Relaxed crystal structures

NaCu3S3 (P63/mmc), relaxed in r2SCAN+rVV10:
{"group": "P6_3/mmc", "cell": {"a": 3.74, "c": 19.688}, "sites": [["Na", "2a", 0, 0, 0], ["Cu", "2b", 0, 0, 0.25], ["Cu", "4f", "1/3", "2/3", 0.1293], ["S", "2c", "1/3", "2/3", 0.25], ["S", "4f", "1/3", "2/3", 0.5956]]}

NaCu3S3 (P63/mmc), no spin, relaxed in r2SCAN+rVV10:
{"group": "P6_3/mmc", "cell": {"a": 3.74, "c": 19.687}, "sites": [["Na", "2a", 0, 0, 0], ["Cu", "2b", 0, 0, 0.25], ["Cu", "4f", "1/3", "2/3", 0.1293], ["S", "2c", "1/3", "2/3", 0.25], ["S", "4f", "1/3", "2/3", 0.5956]]}

K3PtAu3 (Cmcm), relaxed in r2SCAN+rVV10:
{"group": "Cmcm", "cell": {"a": 4.624, "b": 11.354, "c": 14.465}, "sites": [["Pt", "4a", 0, 0, 0], ["Au", "4c", 0, 0.6647, 0.25], ["Au", "8f", 0, 0.5594, 0.0834], ["K", "4c", 0, 0.968, 0.25], ["K", "8f", 0, 0.2707, 0.0978]]}

Rb3CuAu3 (Cmcm), relaxed in r2SCAN+rVV10:
{"group": "Cmcm", "cell": {"a": 4.616, "b": 12.048, "c": 14.752}, "sites": [["Cu", "4a", 0, 0, 0], ["Au", "4c", 0, 0.645, 0.25], ["Au", "8f", 0, 0.5542, 0.08], ["Rb", "4c", 0, 0.9566, 0.25], ["Rb", "8f", 0, 0.2656, 0.1024]]}

Cs3AgAu3 (Cmcm), relaxed in r2SCAN+rVV10:
{"group": "Cmcm", "cell": {"a": 5.068, "b": 12.262, "c": 14.927}, "sites": [["Ag", "4a", 0, 0, 0], ["Au", "4c", 0, 0.635, 0.25], ["Au", "8f", 0, 0.555, 0.0794], ["Cs", "4c", 0, 0.9548, 0.25], ["Cs", "8f", 0, 0.2643, 0.1061]]}

Rb3AgAu3 (Cmcm), relaxed in r2SCAN+rVV10:
{"group": "Cmcm", "cell": {"a": 4.934, "b": 11.849, "c": 14.742}, "sites": [["Ag", "4a", 0, 0, 0], ["Au", "4c", 0, 0.6476, 0.25], ["Au", "8f", 0, 0.558, 0.0806], ["Rb", "4c", 0, 0.9626, 0.25], ["Rb", "8f", 0, 0.2664, 0.1046]]}

Rb3AgAu3 (Cmcm), relaxed in r2SCAN:
{"group": "Cmcm", "cell": {"a": 4.987, "b": 12.001, "c": 14.832}, "sites": [["Ag", "4a", 0, 0, 0], ["Au", "4c", 0, 0.6458, 0.25], ["Au", "8f", 0, 0.5573, 0.0802], ["Rb", "4c", 0, 0.9644, 0.25], ["Rb", "8f", 0, 0.2654, 0.1044]]}

BaAg3Se3 (Cmcm), relaxed in r2SCAN+rVV10:
{"group": "Cmcm", "cell": {"a": 4.393, "b": 7.68, "c": 21.533}, "sites": [["Ba", "4a", 0, 0, 0], ["Ag", "4c", 0, 0.9188, 0.25], ["Se", "4c", 0, 0.587, 0.25], ["Ag", "8f", 0, 0.6698, 0.1304], ["Se", "8f", 0, 0.3321, 0.0922]]}

K3AgAu3 (Cmcm), relaxed in r2SCAN+rVV10:
{"group": "Cmcm", "cell": {"a": 4.842, "b": 11.305, "c": 14.512}, "sites": [["Ag", "4a", 0, 0, 0], ["Au", "4c", 0, 0.6625, 0.25], ["Au", "8f", 0, 0.5629, 0.0812], ["K", "4c", 0, 0.9736, 0.25], ["K", "8f", 0, 0.2706, 0.1044]]}

Rb3AgAu3 (Imm2), relaxed in r2SCAN+rVV10:
{"group": "Imm2", "cell": {"a": 5.018, "b": 8.031, "c": 10.536}, "sites": [["Ag", "2a", 0, 0, 0], ["Au", "4d", 0, 0.3333, 0.5589], ["Au", "2a", 0, 0, 0.5829], ["Rb", "4d", 0, 0.2883, 0.2524], ["Rb", "2b", 0, 0.5, 0.8892]]}

Rb3AgAu3 (Imm2), relaxed in r2SCAN+rVV10:
{"group": "Imm2", "cell": {"a": 4.853, "b": 4.81, "c": 19.751}, "sites": [["Ag", "2b", 0, 0.5, 0.5673], ["Au", "2b", 0, 0.5, 0.4325], ["Au", "2a", 0, 0, 0.6312], ["Au", "2a", 0, 0, 0.365], ["Rb", "2a", 0, 0, 0.1891], ["Rb", "2a", 0, 0, 0.8122], ["Rb", "2b", 0, 0.5, -0.0042]]}
